Relaxed structures from a DFT study of these cases:
- Br in place of one Si atom 0.4 Å below the Sc-terminated ScSi(010) surface; axes c < a < b
- Br in place of one Si atom 2.1 Å below the Sc-terminated ScSi(010) surface; axes c < a < b
- Br in place of one Si atom 5.4 Å below the Sc-terminated ScSi(010) surface; axes c < a < b

They can include metastable forms, forms that only their symmetry keeps from distorting, and reference structures, such as a clean host or a free molecule. Many lattices were held, and may come from another functional. Learned potentials proposed many of the starting structures, and made any amorphous part.

A slab (1 Br, 24 Sc and 23 Si atoms), relaxed in rev-vdW-DF2 with the first 16 atoms held:
48
Lattice="7.9506 0 0 -3.9753 7.3165 0 0 0 26.1" pbc="T T F"
Sc 1.988 2.744 5.5
Sc 5.963 2.744 5.5
Sc -1.988 6.402 5.5
Sc 1.988 6.402 5.5
Si 0 0.915 6.062
Si 3.975 0.915 6.062
Si 0 4.573 6.062
Si 3.975 4.573 6.062
Si 0 2.744 7.682
Si 3.975 2.744 7.682
Si 0 6.402 7.682
Si 3.975 6.402 7.682
Sc 1.988 0.915 8.244
Sc 5.963 0.915 8.244
Sc -1.988 4.573 8.244
Sc 1.988 4.573 8.244
Sc -0.001 2.743 10.432
Sc 3.974 2.744 10.432
Sc -0.002 6.402 10.429
Sc 3.974 6.402 10.429
Si 1.986 0.915 10.997
Si 5.962 0.915 10.997
Si -1.99 4.572 10.997
Si 1.986 4.572 10.996
Si 1.986 2.744 12.609
Si 5.961 2.744 12.609
Si -1.993 6.401 12.605
Si 1.989 6.402 12.606
Sc -0.002 0.917 13.196
Sc 3.973 0.906 13.175
Sc -0.002 4.582 13.175
Sc 3.973 4.57 13.196
Sc 1.986 2.744 15.362
Sc 5.961 2.744 15.362
Sc -1.994 6.403 15.358
Sc 1.99 6.403 15.359
Si 3.973 0.909 15.931
Si -0.002 4.58 15.932
Si -0.002 0.873 15.985
Si 3.973 4.616 15.985
Si 3.973 2.703 17.582
Si -0.002 2.785 17.581
Si -0.002 6.403 17.585
Sc 1.901 0.881 17.999
Sc 6.044 0.882 17.999
Sc -2.074 4.608 17.999
Sc 2.069 4.608 17.999
Br 3.975 6.402 19.449

A slab (1 Br, 24 Sc and 23 Si atoms), relaxed in rev-vdW-DF2 with the first 16 atoms held:
48
Lattice="7.9506 0 0 -3.9753 7.3165 0 0 0 26.1" pbc="T T F"
Sc 1.988 2.744 5.5
Sc 5.963 2.744 5.5
Sc -1.988 6.402 5.5
Sc 1.988 6.402 5.5
Si 0 0.915 6.062
Si 3.975 0.915 6.062
Si 0 4.573 6.062
Si 3.975 4.573 6.062
Si 0 2.744 7.682
Si 3.975 2.744 7.682
Si 0 6.402 7.682
Si 3.975 6.402 7.682
Sc 1.988 0.915 8.244
Sc 5.963 0.915 8.244
Sc -1.988 4.573 8.244
Sc 1.988 4.573 8.244
Sc -0.001 2.731 10.438
Sc 3.974 2.731 10.417
Sc -0.001 6.414 10.438
Sc 3.974 6.414 10.416
Si 1.986 0.914 11.014
Si 5.962 0.914 11.013
Si -1.972 4.573 10.978
Si 1.969 4.573 10.978
Si 1.984 2.742 12.626
Si 5.964 2.741 12.625
Si -1.987 6.404 12.626
Si 1.984 6.404 12.626
Sc 3.974 4.573 12.967
Sc -0.002 0.922 13.23
Sc 3.974 0.907 13.231
Sc -0.002 4.573 13.187
Sc 1.973 2.696 15.405
Sc 5.972 2.695 15.403
Sc -1.979 6.453 15.403
Sc 1.973 6.452 15.405
Br 3.974 4.572 15.493
Si -0.003 0.88 16.033
Si 3.972 0.953 16.035
Si -0.003 4.575 15.956
Si -0.005 2.759 17.637
Si -0.005 6.389 17.637
Si 3.97 2.666 17.959
Sc -2.003 4.574 18.049
Si 3.97 6.482 17.951
Sc 1.983 0.916 18.117
Sc 5.958 0.917 18.117
Sc 1.992 4.574 18.053

A slab (1 Br, 24 Sc and 23 Si atoms), relaxed in rev-vdW-DF2 with the first 16 atoms held:
48
Lattice="7.9506 0 0 -3.9753 7.3165 0 0 0 26.1" pbc="T T F"
Sc 1.988 2.744 5.5
Sc 5.963 2.744 5.5
Sc -1.988 6.402 5.5
Sc 1.988 6.402 5.5
Si 0 0.915 6.062
Si 3.975 0.915 6.062
Si 0 4.573 6.062
Si 3.975 4.573 6.062
Si 0 2.744 7.682
Si 3.975 2.744 7.682
Si 0 6.402 7.682
Si 3.975 6.402 7.682
Sc 1.988 0.915 8.244
Sc 5.963 0.915 8.244
Sc -1.988 4.573 8.244
Sc 1.988 4.573 8.244
Sc 0 2.744 10.437
Sc 3.973 2.743 10.437
Sc -0.002 6.402 10.451
Sc 3.974 6.402 10.451
Si 1.986 0.859 10.938
Si 1.986 4.628 10.939
Si 5.961 0.93 11.035
Si -1.989 4.556 11.035
Si -1.989 6.406 12.64
Si 1.986 6.397 12.64
Si 5.961 2.744 12.674
Sc 0.001 0.887 13.259
Sc 3.971 0.887 13.259
Br 1.985 2.743 13.274
Sc 0.001 4.6 13.26
Sc 3.97 4.6 13.26
Sc 5.96 2.745 15.479
Sc -1.991 6.392 15.46
Sc 1.985 6.413 15.46
Sc 1.984 2.745 15.772
Si -0.005 0.913 16.045
Si 3.974 0.913 16.044
Si -0.005 4.576 16.046
Si 3.974 4.576 16.046
Si -0.003 6.403 17.714
Si 3.972 6.403 17.714
Si -0.024 2.744 17.786
Si 3.993 2.745 17.785
Sc 5.96 0.903 18.121
Sc -1.991 4.586 18.121
Sc 1.985 0.896 18.169
Sc 1.984 4.593 18.17
